Relaxed structures from a DFT study of interstitial Li at the coherent twin boundary on (111) in GaSb (F-43m)

They can include metastable forms and reference structures, such as a clean host or a free molecule. Learned potentials proposed many of the starting structures, and made any amorphous part.

A guest at one site (Ga120LiSb120, charge +1), relaxed in r2SCAN:
241
Lattice="13.009 -7.5107 0 0 15.0215 0 0 0 35.4334" pbc="T T T"
Sb 13.003 -7.507 2.634
Sb 6.5 -3.753 2.634
Sb 10.838 -3.753 2.636
Sb 4.332 0.003 2.633
Sb 8.669 0.003 2.635
Sb 13.005 0.003 2.631
Sb 2.163 3.759 2.634
Sb 6.501 3.759 2.635
Sb 10.835 3.758 2.636
Sb 4.332 7.515 2.636
Sb 8.668 7.514 2.631
Sb 2.164 11.268 2.635
Ga 8.67 -5.005 3.512
Ga 13.007 -5.005 3.516
Ga 2.163 -1.249 3.509
Ga 6.501 -1.248 3.509
Ga 10.838 -1.249 3.512
Ga 4.332 2.508 3.509
Ga 8.668 2.506 3.517
Ga 13.004 2.506 3.512
Ga 2.164 6.264 3.512
Ga 6.501 6.264 3.512
Ga 10.835 6.262 3.512
Ga 4.333 10.019 3.517
Sb 13.004 -5.004 6.175
Sb 2.162 -1.249 6.168
Sb 6.502 -1.25 6.168
Sb 10.84 -1.247 6.168
Sb 4.332 2.508 6.168
Sb 8.669 2.507 6.175
Sb 13.004 2.502 6.168
Sb 2.16 6.265 6.168
Sb 6.503 6.265 6.168
Sb 10.832 6.264 6.168
Sb 4.332 10.017 6.175
Sb 8.669 10.013 6.168
Ga 4.333 -2.496 7.047
Ga 8.673 -2.502 7.04
Ga 2.167 1.254 7.047
Ga 6.497 1.253 7.047
Ga 4.332 5.015 7.04
Ga 13.002 5.009 7.04
Ga 10.837 -6.257 7.059
Ga 13.006 -2.5 7.059
Ga 10.837 1.254 7.059
Ga 8.668 5.011 7.059
Ga 2.163 8.767 7.059
Ga 6.501 8.767 7.059
Sb 10.837 -6.258 9.734
Sb 8.711 -2.526 9.718
Sb 13.006 -2.502 9.734
Sb 2.155 1.259 9.732
Sb 6.508 1.261 9.732
Sb 10.833 1.252 9.734
Sb 8.663 5.01 9.734
Sb 12.958 4.985 9.718
Sb 4.329 5.062 9.718
Sb 2.161 8.769 9.734
Sb 6.5 8.768 9.734
Sb 4.331 12.51 9.732
Ga 12.991 -4.998 10.642
Ga 6.571 -1.291 10.603
Ga 10.849 -1.242 10.639
Ga 8.679 2.513 10.642
Ga 13.001 2.491 10.639
Ga 4.331 2.591 10.603
Ga 2.147 6.272 10.639
Ga 6.51 6.271 10.639
Ga 10.819 6.269 10.639
Ga 4.33 10.002 10.642
Ga 8.668 10.001 10.639
Ga 2.089 13.729 10.603
Li 4.331 0.002 11.514
Sb 8.669 -5.005 13.287
Sb 12.996 -4.999 13.288
Sb 6.51 -1.254 13.292
Sb 10.837 -1.249 13.287
Sb 4.332 2.518 13.291
Sb 8.677 2.512 13.288
Sb 13.004 2.506 13.287
Sb 2.163 6.263 13.287
Sb 6.5 6.263 13.287
Sb 10.835 6.262 13.287
Sb 4.332 10.007 13.288
Sb 2.154 13.767 13.291
Ga 12.992 -7.495 14.177
Ga 10.829 -3.749 14.181
Ga 8.68 0.016 14.177
Ga 13.004 0.003 14.179
Ga 2.146 3.762 14.178
Ga 6.517 3.762 14.178
Ga 10.843 3.762 14.181
Ga 4.331 7.505 14.181
Ga 8.668 7.514 14.179
Ga 2.168 11.252 14.178
Ga 6.494 11.252 14.177
Ga 4.332 0.003 14.26
Sb 6.503 -3.753 16.828
Sb 10.836 -3.753 16.83
Sb 8.67 0 16.828
Sb 13.004 0.003 16.829
Sb 2.164 3.762 16.828
Sb 6.499 3.762 16.828
Sb 10.836 3.758 16.83
Sb 4.331 7.514 16.83
Sb 8.668 7.514 16.829
Sb 13.001 7.511 16.828
Sb 2.16 11.268 16.828
Sb 4.331 0.003 16.883
Ga 10.833 -6.256 17.715
Ga 8.669 -2.502 17.718
Ga 13.002 -2.5 17.716
Ga 2.145 1.265 17.723
Ga 6.516 1.264 17.723
Ga 10.837 1.255 17.716
Ga 4.331 5.012 17.718
Ga 8.669 5.011 17.716
Ga 13.002 5.009 17.718
Ga 2.162 8.763 17.716
Ga 6.499 8.763 17.716
Ga 4.331 12.501 17.723
Sb 10.836 -6.256 20.366
Sb 8.668 -2.501 20.368
Sb 13.004 -2.501 20.366
Sb 2.161 1.256 20.372
Sb 6.501 1.256 20.372
Sb 10.835 1.255 20.367
Sb 4.331 5.011 20.368
Sb 8.667 5.01 20.366
Sb 13.004 5.01 20.368
Sb 2.163 8.766 20.366
Sb 6.5 8.766 20.366
Sb 4.331 12.519 20.372
Ga 8.667 -5.005 21.251
Ga 13.001 -5.003 21.254
Ga 6.5 -1.25 21.252
Ga 10.836 -1.249 21.251
Ga 4.331 2.508 21.252
Ga 8.67 2.508 21.253
Ga 13.003 2.506 21.251
Ga 2.162 6.262 21.251
Ga 6.499 6.262 21.251
Ga 10.835 6.262 21.25
Ga 4.331 10.014 21.253
Ga 2.161 13.772 21.252
Sb 8.668 -5.004 23.901
Sb 13.003 -5.004 23.903
Sb 2.163 -1.249 23.901
Sb 6.5 -1.249 23.901
Sb 10.836 -1.249 23.901
Sb 4.331 2.506 23.901
Sb 8.668 2.507 23.903
Sb 13.004 2.506 23.901
Sb 2.163 6.262 23.901
Sb 6.5 6.262 23.901
Sb 10.836 6.262 23.901
Sb 4.331 10.017 23.903
Ga 13.003 -7.508 24.788
Ga 6.499 -3.753 24.788
Ga 10.834 -3.753 24.789
Ga 4.331 0.002 24.789
Ga 8.668 0.002 24.788
Ga 13.003 0.002 24.788
Ga 2.162 3.758 24.788
Ga 6.499 3.758 24.788
Ga 10.836 3.758 24.789
Ga 4.331 7.512 24.789
Ga 8.667 7.513 24.788
Ga 2.162 11.268 24.788
Sb 13.005 -7.508 27.458
Sb 6.501 -3.752 27.458
Sb 10.837 -3.752 27.459
Sb 4.333 0.003 27.459
Sb 8.669 0.003 27.458
Sb 13.005 0.003 27.458
Sb 2.164 3.759 27.458
Sb 6.501 3.759 27.458
Sb 10.837 3.759 27.459
Sb 4.333 7.514 27.459
Sb 8.669 7.514 27.458
Sb 2.164 11.269 27.458
Ga 8.669 -5.004 28.344
Ga 13.006 -5.004 28.343
Ga 2.165 -1.248 28.344
Ga 6.502 -1.248 28.344
Ga 10.838 -1.248 28.344
Ga 4.333 2.507 28.344
Ga 8.67 2.507 28.343
Ga 13.006 2.507 28.344
Ga 2.165 6.262 28.344
Ga 6.501 6.262 28.344
Ga 10.838 6.262 28.344
Ga 4.333 10.018 28.343
Sb 8.668 -5.004 30.995
Sb 13.005 -5.005 30.994
Sb 2.164 -1.249 30.995
Sb 6.501 -1.249 30.995
Sb 10.837 -1.249 30.995
Sb 4.332 2.507 30.995
Sb 8.668 2.506 30.994
Sb 13.005 2.506 30.995
Sb 2.164 6.262 30.995
Sb 6.5 6.262 30.995
Sb 10.837 6.262 30.995
Sb 4.332 10.017 30.994
Ga 10.838 -6.256 31.875
Ga 4.333 -2.501 31.875
Ga 8.669 -2.501 31.876
Ga 13.006 -2.501 31.875
Ga 2.165 1.255 31.875
Ga 6.501 1.255 31.875
Ga 10.837 1.255 31.875
Ga 4.333 5.01 31.876
Ga 8.669 5.01 31.875
Ga 13.005 5.01 31.876
Ga 2.165 8.766 31.875
Ga 6.501 8.766 31.875
Sb 10.837 -6.256 34.53
Sb 4.332 -2.501 34.53
Sb 8.669 -2.501 34.532
Sb 13.005 -2.501 34.53
Sb 2.164 1.255 34.53
Sb 6.501 1.255 34.53
Sb 10.836 1.255 34.53
Sb 4.332 5.011 34.532
Sb 8.669 5.01 34.53
Sb 13.004 5.01 34.532
Sb 2.164 8.766 34.53
Sb 6.5 8.766 34.53
Ga 13.005 -7.507 35.41
Ga 6.501 -3.752 35.41
Ga 10.838 -3.753 35.411
Ga 4.333 0.003 35.409
Ga 8.669 0.003 35.411
Ga 13.005 0.003 35.408
Ga 2.165 3.759 35.41
Ga 6.501 3.759 35.411
Ga 10.836 3.758 35.412
Ga 4.333 7.515 35.412
Ga 8.669 7.514 35.408
Ga 2.165 11.269 35.411
